Relaxed point defects in Hg2CdTe3 (Cc)

Each is one defect in a periodic cell, named by the atoms that it adds and removes. Nearby atoms may have rearranged, and its site needn't be the most stable one. Unless it was free, the lattice is the bulk crystal's, which may come from another functional.

One interstitial P atom (Cd12Hg24PTe36, net moment 1 μB), relaxed in r2SCAN+rVV10 with the lattice free:
73
Lattice="9.2754 -6.8788 7.4578 0.038 13.8666 0.0531 13.1046 -13.7142 30.0258" pbc="T T T"
Hg 0.067 10.135 0.069
Cd 2.649 1.181 3.794
Hg 2.794 5.795 3.801
Hg 2.568 10.455 3.771
Te 5.194 -3.39 4.715
Te 5.309 1.171 4.714
Te 5.458 5.769 4.671
Hg 5.213 1.194 7.534
Cd 5.36 5.828 7.474
Hg 5.299 -3.413 7.551
Hg 9.278 -5.943 7.659
Te 8.001 -3.465 8.367
Te 7.924 1.03 8.405
Te 3.924 -1.134 8.491
Te 4.018 3.552 8.504
Te 7.981 5.644 8.491
Te 4.06 8.092 8.551
Hg 7.959 -3.312 11.154
Cd 8.049 1.056 11.193
Hg 7.859 5.979 11.298
Te 6.7 3.419 11.939
Te 10.622 -3.358 12.148
Te 10.521 -7.983 12.164
Te 6.621 -5.567 12.225
Te 10.663 1.199 12.214
Te 6.597 -1.101 12.271
Hg 6.94 3.056 14.667
Cd 10.531 -8.044 14.972
Hg 10.669 -3.276 14.959
Hg 10.69 1.231 15.056
Hg 6.843 -5.355 15.176
Te 9.454 -5.633 16.02
Te 9.252 -1.054 15.972
Te 9.324 3.506 16.042
Hg 13.214 -8.007 18.779
Hg 13.189 -3.398 18.813
Hg 9.347 -1.029 18.795
Cd 13.257 1.26 18.845
Cd 9.174 -5.782 18.855
Hg 9.029 3.724 18.927
Te 11.773 -10.303 19.615
Te 11.863 -5.703 19.737
Te 11.954 -1.061 19.845
Hg 11.7 -10.334 22.409
Te 15.117 -1.013 22.44
Cd 15.827 -7.963 22.561
Hg 11.858 -5.624 22.562
Cd 11.728 -1.209 22.686
Te 10.479 -7.993 23.414
Te 14.413 -10.234 23.451
Te 14.54 -5.625 23.483
Te 10.317 -3.489 23.552
Te 10.568 1.22 23.579
P 13.766 -1.963 24.212
Hg 13.749 -0.249 25.891
Hg 14.624 -9.938 26.248
Cd 14.513 -5.439 26.337
Te 16.791 -14.783 27.038
Te 13.103 -7.774 27.135
Te 17.23 -10.226 27.188
Te 17.197 -5.633 27.214
Te 13.27 -3.153 27.344
Te 13.025 -12.09 27.429
Cd 17.11 -14.884 29.825
Cd 13.155 -8.016 29.932
Hg 16.916 -10.262 29.995
Hg 17.188 -5.624 30.04
Te 15.793 -12.638 30.993
Te 15.773 -7.904 30.979
Te 15.847 -3.312 30.985
Hg 19.661 -14.877 33.698
Hg 19.982 -10.368 33.834
Cd 19.719 -5.498 33.876
